Relaxed structures: amorphous SiO2/HfO2 with an oxide layer of 50% Lu and 50% Zr

Each slab has the added oxide between SiO2 below and HfO2 above. Learned potentials melted, quenched and relaxed it. DFT then relaxed only its middle, for up to 12 steps.

A slab (Hf24Lu4O110Si24Zr4), relaxed in r2SCAN:
166
Lattice="10.5 0 0 0 10.5 0 0 0 29" pbc="T T F"
O 0.204 5.249 5.182
O 2.096 7.242 5.316
O 9.776 2.42 5.437
O 10 7.893 5.538
O 7.37 8.236 5.521
O 7.091 1.838 5.583
O 8.949 10.359 5.646
O 4.869 7.239 5.651
Si 0.604 6.722 5.803
Si 10.411 3.842 6.019
Si 8.625 1.405 6.069
Si 8.78 8.806 6.119
O 4.255 3.054 6.187
Si 3.409 7.758 6.16
O 3.461 9.398 6.185
Si 6.324 7.329 6.373
Si 5.748 2.313 6.47
O 1.421 3.504 6.602
O 7.015 5.874 6.562
O 9.135 4.276 6.932
O 5.224 0.851 6.991
Si 2.862 2.906 7.109
Si 3.783 0.12 7.216
O 2.651 1.291 7.178
O 6.499 3.457 7.342
Si 7.624 4.631 7.386
O 0.657 6.54 7.42
O 3.221 7.095 7.638
O 8.755 1.414 7.712
O 6.136 8.044 7.837
O 8.639 8.682 7.768
Si 1.826 6.92 8.462
O 3.176 3.6 8.567
Si 7.291 8.768 8.727
O 3.758 9.966 8.677
O 7.843 4.937 8.95
O 7.026 10.352 8.975
Si 7.981 1.183 9.139
O 1.817 5.586 9.438
O 1.38 8.19 9.351
O 7.114 2.479 9.739
Si 2.673 4.299 9.903
Si 7.561 4.019 10.215
O 7.548 8.125 10.188
O 9.116 1.116 10.341
Si 4.157 10.035 10.267
O 4.059 4.847 10.504
O 4.822 0.895 10.81
O 5.176 8.836 10.783
O 2.029 3.135 10.861
O 9.019 3.795 10.92
Si 1.674 8.546 10.921
O 2.744 9.769 10.99
O 6.533 4.706 11.249
O 2.553 7.267 11.425
Si 6.655 8.701 11.441
Si 9.246 2.326 11.505
Si 4.985 4.635 11.774
O 0.42 9.021 11.802
O 7.246 10.134 11.964
O 0.164 1.919 12.136
Si 1.775 2.334 12.294
Zr 5.921 1.335 12.448
O 4.872 3.192 12.488
O 8.091 1.928 12.593
O 6.872 7.754 12.736
Lu 9.461 10.251 12.685
O 2.35 0.956 12.895
O 4.409 5.733 12.851
Si 3.099 6.804 12.877
O 2.156 3.403 13.421
O 1.861 6.212 13.64
O 3.715 8.111 13.614
O 4.88 0.235 13.693
O 9.543 3.723 14.051
Zr 2.973 9.894 14.076
Si 7.469 8.11 14.234
O 8.87 8.91 14.23
O 6.24 2.192 14.445
Lu 0.822 4.697 14.504
O 9.574 0.844 14.642
Lu 4.051 3.497 14.621
Zr 8.297 2.493 14.814
O 7.639 6.721 15.021
O 6.314 8.846 15.151
O 1.311 9.555 15.33
O 5.353 4.964 15.601
Hf 5.506 0.603 15.783
O 3.933 1.871 15.944
O 2.451 4.155 15.935
Hf 5.301 7.133 15.942
O 3.911 9.72 15.854
Zr 10.053 9.956 16.076
O 7.95 4.176 16.207
O 0.175 5.836 16.194
O 3.329 6.933 16.241
O 7.498 1.214 16.424
Si 6.492 4.628 16.74
Hf 8.864 6.363 16.702
O 9.429 8.234 17.244
Hf 2.097 5.616 17.324
O 6.669 6.165 17.303
O 0.22 0.756 17.448
Lu 2.274 2.195 17.49
Hf 3.012 8.817 17.507
O 5.033 8.128 17.611
O 6.005 3.563 17.849
O 5.487 0.529 17.872
O 1.036 3.951 18.032
O 1.49 7.528 18.048
O 2.755 0.211 18.153
Hf 7.257 1.61 18.425
O 3.601 5.267 18.603
O 9.204 5.87 18.647
O 8.831 2.731 18.942
O 8.337 0.099 19.016
O 3.564 2.394 19.198
Hf 10.423 7.473 19.314
Hf 10.145 0.639 19.443
Hf 4.346 0.448 19.501
Hf 4.824 3.992 19.505
Hf 10.207 4.065 19.466
O 3.566 8.851 19.488
Hf 5.205 7.649 19.569
O 0.455 9.339 19.915
O 5.992 2.137 20.002
O 0.718 2.284 20.014
O 0.813 5.831 20.029
O 5.893 5.752 20.031
O 6.043 9.321 20.041
O 4.776 0.53 21.634
O 10.027 0.532 21.633
O 4.776 4.031 21.636
O 10.027 4.03 21.631
O 4.776 7.53 21.632
O 10.025 7.536 21.632
O 2.055 0.535 21.828
O 7.305 0.528 21.833
O 2.055 4.034 21.83
O 7.303 4.027 21.83
O 2.054 7.536 21.825
O 7.304 7.532 21.831
Hf 0.94 2.284 22.116
Hf 6.189 2.278 22.119
Hf 0.94 5.785 22.113
Hf 6.19 5.779 22.118
Hf 0.937 9.285 22.114
Hf 6.189 9.28 22.119
Hf 3.524 0.532 23.219
Hf 8.777 0.529 23.221
Hf 3.526 4.032 23.221
Hf 8.777 4.029 23.217
Hf 3.524 7.533 23.216
Hf 8.776 7.532 23.219
O 2.379 2.284 23.645
O 4.821 2.28 23.593
O 7.63 2.281 23.646
O 10.072 2.283 23.589
O 2.38 5.785 23.64
O 4.822 5.784 23.592
O 7.632 5.779 23.641
O 10.073 5.784 23.586
O 2.373 9.284 23.644
O 4.815 9.28 23.587
O 10.068 9.285 23.589
O 7.625 9.281 23.652

A slab (Hf24Lu4O110Si24Zr4), relaxed in r2SCAN:
166
Lattice="10.5 0 0 0 10.5 0 0 0 29" pbc="T T F"
O 7.592 0.254 5.242
O 5.003 0.852 5.232
O 8.409 8.034 5.247
O 2.281 0.068 5.518
O 10.147 10.115 5.468
O 7.334 5.437 5.619
O 4.732 4.597 5.682
O 6.743 2.852 5.787
Si 8.635 9.6 5.769
Si 6.46 1.243 5.902
Si 3.574 0.929 6.03
O 3.147 2.494 5.985
O 2.041 4.934 5.955
O 9.927 5.965 6.052
Si 8.407 6.592 6.077
Si 6.264 4.363 6.237
Si 3.355 4.049 6.37
Si 0.918 10.482 6.416
Si 0.693 5.272 6.823
O 0.814 1.424 7.139
O 8.428 9.501 7.378
O 3.861 0.274 7.506
O 6.341 0.931 7.494
O 0.218 3.897 7.488
O 7.872 6.981 7.569
O 0.94 9.397 7.62
O 5.873 8.886 7.685
O 6.105 4.55 7.869
O 3.555 4.084 7.996
O 1.153 6.205 8.051
Si 7.405 8.448 8.074
Si 5.293 10.36 8.147
Si 0.314 2.493 8.229
O 9.287 2.164 8.622
Si 4.897 4.13 8.909
O 4.944 2.529 9.229
Si 1.42 9.139 9.162
O 1.498 2.652 9.311
O 3.031 8.597 9.341
O 7.526 8.401 9.735
O 5.07 0.1 9.785
O 1.413 0.088 9.865
Lu 1.216 6.197 10.043
O 0.528 8.138 9.994
Si 8.97 2.097 10.276
Si 4.517 1.59 10.415
O 4.835 4.75 10.375
Si 1.415 1.546 10.477
O 8.022 0.882 10.617
O 5.327 7.964 10.739
Si 3.694 8.075 10.731
O 8.287 3.494 10.815
O 3.3 6.509 10.909
O 10.134 5.3 10.966
Si 6.922 7.537 11.016
O 2.991 1.586 11.115
O 10.421 1.833 11.051
O 7.489 6.034 11.163
O 2.212 4.408 11.431
Si 8.679 4.909 11.534
Si 3.695 5.01 11.537
Lu 6.551 10.351 11.511
O 5.389 1.746 11.735
O 2.914 8.783 11.971
O 7.143 8.379 12.405
O 4.371 4.555 12.947
Zr 0.71 4.754 13.034
O 1.668 6.611 12.983
O 9.108 4.803 13.102
O 5.079 10.099 13.107
O 1.032 2.723 13.178
Lu 3.933 1.283 13.331
Si 2.696 7.808 13.333
O 4.273 7.413 13.589
O 10.126 0.417 13.921
Zr 5.793 8.54 14.208
Si 0.641 1.64 14.303
O 2.149 0.985 14.637
O 2.162 8.682 14.582
Hf 5.054 4.218 14.811
O 5.132 2.169 14.85
O 1.085 4.75 14.983
O 6.842 4.847 15.038
O 7.038 10.195 14.956
O 8.783 7.838 15.147
Zr 9.03 9.827 15.196
O 0.049 2.342 15.634
O 4.045 5.781 15.671
O 4.517 9.494 15.679
O 6.235 7.446 15.919
Hf 7.87 6.255 15.983
Zr 2.441 9.971 16.044
Hf 5.721 0.589 16.403
Hf 0.519 3.97 16.631
O 0.355 9.797 16.602
O 8.697 0.482 16.884
O 4.115 3.659 16.91
O 9.536 5.314 17.001
O 3.784 0.935 17.119
Si 3.588 5.185 17.068
O 2.018 5.278 17.44
Lu 4.828 8.011 17.494
O 2.794 8.882 17.762
O 6.137 9.685 17.847
Si 9.787 10.213 17.817
O 1.705 2.593 17.92
O 7.331 5.96 17.95
O 6.041 1.861 17.951
O 4.257 5.938 18.345
O 8.954 8.928 18.335
Hf 3.93 2.437 18.533
O 9.319 2.446 18.749
O 0.294 0.2 19.047
Hf 9.308 5.865 19.01
O 0.428 7.054 19.141
Hf 7.372 2.41 19.36
O 5.525 3.706 19.45
O 5.72 7.677 19.446
Hf 7.251 9.073 19.41
Hf 0.638 2.426 19.529
O 0.279 4.473 19.454
Hf 1.972 5.798 19.468
Hf 1.885 9.331 19.464
Hf 6.173 5.66 19.568
O 2.892 0.532 19.875
O 2.84 3.862 19.908
O 7.792 0.508 19.978
O 8.01 4.357 19.953
O 8.165 7.259 20.044
O 2.828 7.575 20.031
O 1.602 2.265 21.581
O 6.85 2.269 21.592
O 1.599 5.769 21.585
O 6.846 5.771 21.598
O 1.597 9.26 21.581
O 6.845 9.264 21.594
O 4.13 2.264 21.782
O 9.377 2.267 21.786
O 4.129 5.765 21.779
O 9.375 5.766 21.786
O 4.126 9.262 21.787
O 9.373 9.262 21.79
Hf 3.017 0.513 22.064
Hf 8.265 0.514 22.076
Hf 3.015 4.014 22.064
Hf 8.263 4.015 22.079
Hf 3.012 7.513 22.067
Hf 8.259 7.514 22.08
Hf 0.355 2.263 23.169
Hf 5.6 2.263 23.176
Hf 0.35 5.763 23.172
Hf 5.594 5.764 23.179
Hf 0.353 9.26 23.171
Hf 5.598 9.262 23.179
O 1.648 0.511 23.535
O 6.895 0.516 23.547
O 1.648 4.01 23.538
O 1.648 7.516 23.545
O 4.453 0.515 23.598
O 9.708 0.514 23.599
O 4.452 4.016 23.596
O 6.895 4.011 23.553
O 9.707 4.016 23.6
O 4.451 7.51 23.598
O 6.895 7.518 23.559
O 9.706 7.511 23.603

A slab (Hf24Lu4O110Si24Zr4), relaxed in r2SCAN:
166
Lattice="10.5 0 0 0 10.5 0 0 0 29" pbc="T T F"
O 1.678 7.81 5.276
O 2.26 10.498 5.508
O 1.025 2.388 5.718
O 9.948 6.637 5.741
O 1.518 5.007 5.774
O 4.038 8.484 5.928
O 7.526 5.428 6.047
Si 2.509 8.99 6.034
Si 1.042 6.544 6.057
Si 2.102 1.363 6.384
O 3.497 2.172 6.374
O 5.747 3.474 6.448
O 5.216 6.1 6.408
O 5.687 0.768 6.534
Si 0.705 3.779 6.493
O 9.637 4.157 6.467
Si 9.001 5.64 6.595
Si 6.244 4.941 6.894
Si 4.938 7.596 6.936
Si 4.978 2.168 6.988
O 6.199 8.6 7.208
O 2.074 9.091 7.586
O 1.365 6.654 7.656
Si 6.011 10.142 7.675
O 1.629 1.094 7.932
O 0.963 3.523 8.095
O 8.922 6.267 8.087
O 7.383 0.137 8.343
O 4.189 7.248 8.304
O 9.574 1.588 8.392
O 6.573 4.87 8.501
O 4.911 2.234 8.631
Si 1.471 7.997 8.582
Si 0.591 2.062 8.736
O 4.709 10.22 8.701
O 10.448 8.305 9.009
Si 8.236 1.189 9.211
Si 9.336 7.178 9.383
O 7.559 2.628 9.595
Si 4.604 0.998 9.71
Si 6.858 4.054 9.842
Si 3.899 7.256 9.887
O 2.387 7.861 9.925
O 8.181 8.116 10.064
O 3.114 0.9 10.319
O 0.77 1.94 10.328
O 8.57 0.341 10.539
O 2.821 3.469 10.524
O 9.949 6.186 10.53
O 5.135 7.977 10.627
O 5.498 3.838 10.732
O 3.795 5.843 10.68
O 7.664 5.055 10.807
O 5.599 1.088 10.949
Si 2.219 2.034 11.027
Si 8.313 9.357 11.124
Si 3.991 4.344 11.178
Si 9.11 5.217 11.538
O 9.694 3.763 11.799
O 6.921 9.395 11.966
Si 5.588 8.486 12.094
O 9.582 9.103 12.104
O 2.276 1.912 12.633
Lu 5.804 2.417 12.55
O 4.244 9.289 12.566
O 4.08 3.88 12.733
O 1.506 9.734 12.929
O 8.881 5.985 12.985
O 10.094 1.081 13.054
O 6.021 7.33 13.152
Si 10.405 10.013 13.175
O 7.553 3.145 13.4
Si 2.934 9.228 13.494
Zr 9.558 2.893 13.622
O 0.911 4.24 13.626
Zr 2.486 3.177 14.178
Hf 7.3 6.267 14.178
O 2.646 7.786 14.171
Lu 1.292 6.14 14.5
O 5.32 1.973 14.594
O 9.881 9.515 14.646
O 6.004 4.97 14.825
O 3.115 5.019 14.891
O 3.399 10.034 14.854
O 8.44 1.57 15.348
O 8.926 4.209 15.416
O 0.489 2.681 15.535
O 6.551 9.863 15.592
Lu 6.955 3.09 15.652
O 7.693 7.179 15.912
Hf 8.592 10.28 15.934
Zr 4.593 0.833 16.019
O 2.968 2.1 15.959
O 4.546 7.36 16.137
Hf 4.496 5.397 16.229
O 1.105 7.518 16.219
O 0.902 5.064 16.337
Hf 2.787 8.588 16.312
Si 10.191 3.99 16.427
Hf 6.068 8.495 16.937
Hf 1.22 1.59 17.179
O 2.121 10.313 17.168
O 6.074 1.574 17.264
O 5.918 4.398 17.291
O 9.973 0.296 17.4
O 4.517 9.633 17.411
O 3.047 5.222 17.724
O 9.493 5.312 17.67
O 7.983 9.075 17.747
O 10.17 3.025 17.804
Hf 1.219 6.441 17.978
Zr 8.406 6.995 17.961
O 6.419 6.908 18.289
O 2.56 7.895 18.309
O 2.198 2.437 18.652
O 10.128 7.846 18.737
Hf 6.25 1.594 19.248
Hf 6.191 4.882 19.233
Lu 2.917 9.856 19.209
Hf 9.651 9.865 19.168
O 7.657 3.226 19.28
O 4.92 3.16 19.412
Hf 3.075 4.044 19.376
Hf 9.452 4.12 19.38
O 1.005 5.174 19.64
O 0.92 0.148 19.727
O 4.659 0.482 19.797
O 8.026 0.487 19.762
O 8.147 5.711 19.757
O 4.474 5.619 19.878
O 2.777 4.34 21.442
O 6.28 4.341 21.444
O 9.78 4.342 21.446
O 2.779 9.591 21.431
O 6.276 9.593 21.432
O 9.78 9.596 21.43
O 2.778 1.617 21.626
O 6.278 1.617 21.63
O 9.778 1.622 21.628
O 2.779 6.864 21.637
O 6.28 6.865 21.636
O 9.779 6.867 21.626
Hf 1.028 0.502 21.913
Hf 4.527 0.501 21.912
Hf 8.029 0.504 21.913
Hf 8.029 5.75 21.928
Hf 1.028 5.75 21.926
Hf 4.529 5.751 21.927
Hf 2.779 3.083 23.022
Hf 6.279 3.083 23.024
Hf 9.779 3.083 23.026
Hf 2.779 8.339 23.018
Hf 6.28 8.34 23.018
Hf 9.78 8.338 23.013
O 1.028 1.934 23.444
O 4.527 1.934 23.442
O 8.028 1.934 23.446
O 1.03 4.376 23.398
O 4.527 4.376 23.397
O 8.028 4.376 23.4
O 1.024 7.189 23.448
O 8.033 7.19 23.448
O 1.028 9.629 23.384
O 4.527 9.63 23.385
O 8.025 9.629 23.381
O 4.529 7.189 23.451

A slab (Hf24Lu4O110Si24Zr4), relaxed in r2SCAN:
166
Lattice="10.5 0 0 0 10.5 0 0 0 29" pbc="T T F"
O 5.72 2.302 5.117
O 0.426 2.668 5.052
O 3.056 2.138 5.174
O 8.345 2.953 5.204
O 6.562 4.777 5.683
Si 6.883 3.196 5.812
Si 9.728 3.36 5.912
Si 4.426 1.811 5.965
Si 1.737 2.535 6.008
O 10.031 4.957 6.037
O 4.343 6.039 6.007
O 3.531 8.483 6.085
O 1.696 6.511 6.186
O 4.562 0.267 6.341
Si 3.181 6.99 6.587
Si 5.746 5.693 6.731
O 1.871 3.975 6.776
Si 0.891 5.282 6.878
O 1.403 1.349 7.084
O 6.633 6.939 7.219
Si 4.098 9.515 7.208
O 4.299 2.592 7.388
O 6.863 2.815 7.407
O 9.836 2.84 7.467
O 9.449 0.381 7.941
Si 0.095 1.511 8.039
O 5.412 4.876 8.093
O 5.341 8.984 8.097
Si 5.512 3.273 8.207
O 3.284 7.019 8.222
O 7.892 8.933 8.269
O 0.522 5.616 8.416
Si 6.588 8.017 8.424
O 2.936 9.624 8.36
Si 8.366 10.284 8.967
Si 2.727 8.232 9.186
O 7.016 0.654 9.256
O 1.143 8.008 9.386
O 0.595 1.453 9.52
O 5.72 2.856 9.753
Si 0.549 6.538 9.763
O 6.439 7.414 9.917
Si 6.419 1.577 10.447
O 9.587 6.75 10.405
O 9.028 10.142 10.467
O 3.537 8.203 10.567
O 1.25 3.534 10.821
Si 1.128 1.961 10.914
O 1.576 5.971 10.893
O 2.588 1.355 11.155
O 5.254 0.809 11.27
O 7.808 1.836 11.363
Si 6.353 7.266 11.522
Si 9.003 0.683 11.694
O 3.611 4.403 11.689
Si 2.011 4.653 11.711
O 10.374 1.56 11.909
O 5.767 5.84 11.935
Si 3.83 0.859 12.047
Si 9.209 6.738 12.014
O 7.792 7.64 12.203
Si 3.745 8.344 12.174
O 8.744 5.236 12.317
O 5.418 8.365 12.313
O 3.354 9.888 12.539
O 6.022 3.357 12.604
Si 4.949 4.607 12.605
O 10.33 7.357 12.923
O 8.679 0.132 13.145
Lu 8.24 3.485 13.066
O 2.998 7.295 13.068
O 1.408 4.447 13.2
O 3.893 1.638 13.452
O 4.533 4.67 14.157
Lu 7.046 9.197 14.207
O 1.245 1.923 14.416
Lu 1.293 7.527 14.395
Si 0.95 3.521 14.5
O 6.29 0.584 14.578
Zr 5.607 2.382 14.57
O 9.822 3.633 14.642
O 1.2 9.656 14.563
Zr 2.802 0.314 14.882
Lu 9.976 0.336 14.891
O 7.346 3.351 15.004
O 3.983 9.198 15.118
O 8.893 9.031 15.298
O 1.648 4.316 15.721
O 6.472 7.974 15.841
O 4.387 2.69 16.045
O 10.455 6.785 15.967
Zr 3.675 4.562 16.106
O 2.726 6.71 16.167
Hf 4.485 7.855 16.429
Hf 8.682 3.752 16.524
O 9.243 1.565 16.592
O 2.4 0.65 16.703
O 7.976 5.6 16.743
O 5.178 5.793 16.804
Hf 8.518 7.573 16.773
Zr 1.033 6.009 17.453
O 8.029 9.341 17.74
O 10.364 4.287 17.833
O 7.276 3.498 18
O 3.101 4.383 18.012
O 3.864 8.911 18.002
Hf 9.115 0.442 18.236
O 0.391 9.975 18.3
Hf 6.311 5.464 18.394
O 9.95 7.199 18.351
Hf 2.561 0.389 18.62
O 7.226 7.212 18.666
O 4.119 1.486 19.064
O 1.868 7.129 19.079
O 7.183 0.697 19.201
O 1.627 2.034 19.276
O 4.846 6.445 19.406
O 9.326 1.876 19.588
Hf 3.494 3.266 19.603
Hf 0.321 8.454 19.63
Hf 7.115 9.039 19.567
Hf 0.14 3.416 19.699
Hf 7.348 2.624 19.807
Hf 3.698 7.917 19.778
O 5.554 3.943 19.961
O 5.274 9.288 20.246
O 9.016 9.419 20.205
O 2.089 9.506 20.188
O 8.784 4.21 20.258
O 1.832 4.383 20.295
O 0.152 8.276 21.849
O 3.654 8.276 21.849
O 0.153 3.024 21.859
O 3.655 3.024 21.856
O 7.163 3.022 21.86
O 7.158 8.271 21.851
O 0.152 0.303 22.043
O 3.657 0.302 22.045
O 7.156 0.299 22.041
O 0.151 5.55 22.051
O 3.652 5.549 22.052
O 7.155 5.548 22.052
Hf 1.9 4.435 22.342
Hf 5.403 4.437 22.343
Hf 8.903 4.431 22.346
Hf 1.902 9.688 22.329
Hf 5.405 9.685 22.333
Hf 8.904 9.682 22.329
Hf 0.153 1.767 23.439
Hf 3.656 1.771 23.438
Hf 7.156 1.764 23.438
Hf 0.151 7.024 23.435
Hf 3.651 7.024 23.436
Hf 7.154 7.021 23.438
O 1.905 3.062 23.813
O 5.403 3.063 23.813
O 8.904 3.059 23.821
O 1.9 8.316 23.802
O 5.399 8.317 23.808
O 8.903 8.314 23.807
O 1.903 0.621 23.858
O 5.408 0.621 23.861
O 8.902 0.616 23.859
O 1.9 5.874 23.866
O 5.403 5.877 23.865
O 8.901 5.872 23.869

A slab (Hf24Lu4O110Si24Zr4), relaxed in r2SCAN:
166
Lattice="10.5 0 0 0 10.5 0 0 0 29" pbc="T T F"
O 8.34 2.939 5.083
O 9.342 5.638 5.322
O 2.795 9.296 5.513
O 0.24 7.899 5.647
O 4.373 0.968 5.671
O 0.444 3.66 5.681
Si 9.357 4.074 5.769
O 2.63 5.498 5.787
O 7.881 7.636 6.043
O 5.598 9.187 6.093
O 5.832 3.13 6.211
Si 9.432 7.019 6.19
Si 4.148 9.952 6.218
O 2.979 3.093 6.288
Si 1.805 4.212 6.413
O 5.072 6.774 6.381
Si 1.552 8.604 6.386
Si 4.413 2.364 6.519
Si 7.42 2.819 6.491
Si 6.339 7.835 6.657
Si 3.541 6.37 6.836
O 8.438 3.956 7.167
O 0.802 9.751 7.249
O 2.469 7.542 7.25
O 7.462 1.465 7.425
O 9.897 6.681 7.73
O 3.784 10.035 7.811
O 1.189 4.68 7.87
O 4.423 2.023 8.108
O 3.766 5.393 8.111
O 6.7 7.83 8.235
Si 0.62 0.262 8.489
O 9.77 1.144 8.475
O 1.883 1.278 8.489
Si 3.447 0.871 8.672
Si 0.252 5.694 8.731
Si 8.202 1.289 8.879
O 6.873 5.296 9.251
Si 6.234 6.855 9.483
O 8.015 2.779 9.598
O 9.653 4.935 9.628
Si 3.239 5.966 9.571
O 1.58 6.372 9.555
O 4.586 6.958 9.743
O 0.674 9.808 9.78
Si 8.104 4.39 9.857
O 7.705 0.181 10.004
O 3.767 0.814 10.245
O 7.053 7.405 10.721
O 3.311 4.929 10.799
O 5.503 9.675 11.187
Si 1.223 9.787 11.286
O 2.769 9.275 11.392
Si 6.984 10.251 11.436
O 8.064 4.59 11.503
Si 4.028 10.311 11.494
O 1.013 0.79 11.915
O 0.312 8.773 12.115
Si 3.814 5.01 12.345
O 6.891 1.119 12.361
O 5.18 5.823 12.492
Lu 7.063 6.435 12.493
O 7.715 9.183 12.535
O 4.042 0.437 12.959
O 3.951 3.565 12.972
Hf 9.391 4.634 13.035
O 9.714 6.498 13.084
O 2.652 5.826 13.212
Zr 0.501 1.318 13.717
Si 7.394 1.281 13.912
O 8.981 1.498 13.873
O 0.293 3.491 13.87
Zr 0.167 8.12 13.927
Lu 4.347 2.03 14.189
O 7.879 4.862 14.16
Si 7.581 9.014 14.177
O 6.628 7.647 14.385
O 0.998 10.04 14.569
O 6.593 2.43 14.731
O 6.956 10.397 14.71
O 2.176 2.046 14.771
Si 2.745 6.245 14.772
O 8.98 8.677 14.866
O 4.15 7.016 15.053
O 1.554 7.285 15.068
Si 5.65 7.049 15.605
Hf 1.055 3.624 15.778
O 2.586 4.944 15.753
Lu 7.507 3.961 16
Lu 2.129 0.352 16.17
O 9.911 4.783 16.206
O 4.145 1.373 16.285
O 0.251 1.717 16.253
O 5.963 5.575 16.293
O 5.851 8.125 16.763
O 6.063 3.337 17.752
O 8.678 3.227 17.893
O 0.861 3.521 17.934
O 0.83 10.251 17.897
O 3.513 3.449 18.049
O 0.842 6.979 17.997
O 8.781 6.985 18.02
O 3.372 10.17 17.97
Zr 4.794 1.656 18.123
Hf 4.74 5.032 18.102
O 3.807 6.879 18.105
O 8.836 10.384 18.099
O 5.969 10.468 18.118
Hf 10.08 1.591 18.179
Zr 10.151 5.278 18.198
Hf 4.835 8.77 18.32
Hf 10.113 8.636 18.42
O 6.329 5.313 19.33
Hf 7.439 3.36 19.488
Hf 2.275 6.887 19.534
Hf 7.424 10.472 19.535
O 1.042 1.63 19.618
Hf 2.184 3.421 19.558
Hf 7.577 6.892 19.606
O 6.355 8.492 19.628
Hf 2.166 10.362 19.592
O 6.325 1.737 19.773
O 1.106 5.185 19.764
O 3.566 1.575 19.922
O 8.847 5.11 19.936
O 1.043 8.633 19.865
O 8.833 1.685 19.978
O 3.639 5.112 19.978
O 8.873 8.636 20.035
O 3.583 8.65 20.042
O 2.458 3.389 21.666
O 7.71 3.389 21.657
O 2.459 6.888 21.668
O 7.711 6.888 21.657
O 2.458 10.39 21.667
O 7.709 10.39 21.657
O 4.984 3.384 21.862
O 10.237 3.386 21.857
O 4.984 6.883 21.86
O 10.238 6.886 21.855
O 4.984 10.384 21.862
O 10.236 10.384 21.858
Hf 9.123 1.635 22.142
Hf 9.123 5.135 22.141
Hf 9.124 8.634 22.141
Hf 3.871 1.635 22.154
Hf 3.871 5.134 22.153
Hf 3.872 8.634 22.152
Hf 1.206 3.384 23.249
Hf 6.46 3.383 23.244
Hf 1.206 6.884 23.249
Hf 6.46 6.883 23.243
Hf 1.206 10.383 23.25
Hf 6.46 10.383 23.244
O 2.501 1.638 23.626
O 7.753 1.637 23.614
O 2.5 5.135 23.625
O 7.753 5.136 23.612
O 2.501 8.637 23.623
O 7.752 8.636 23.611
O 0.06 1.635 23.67
O 5.314 1.634 23.675
O 0.059 5.136 23.671
O 5.313 5.134 23.674
O 0.059 8.633 23.672
O 5.313 8.633 23.675
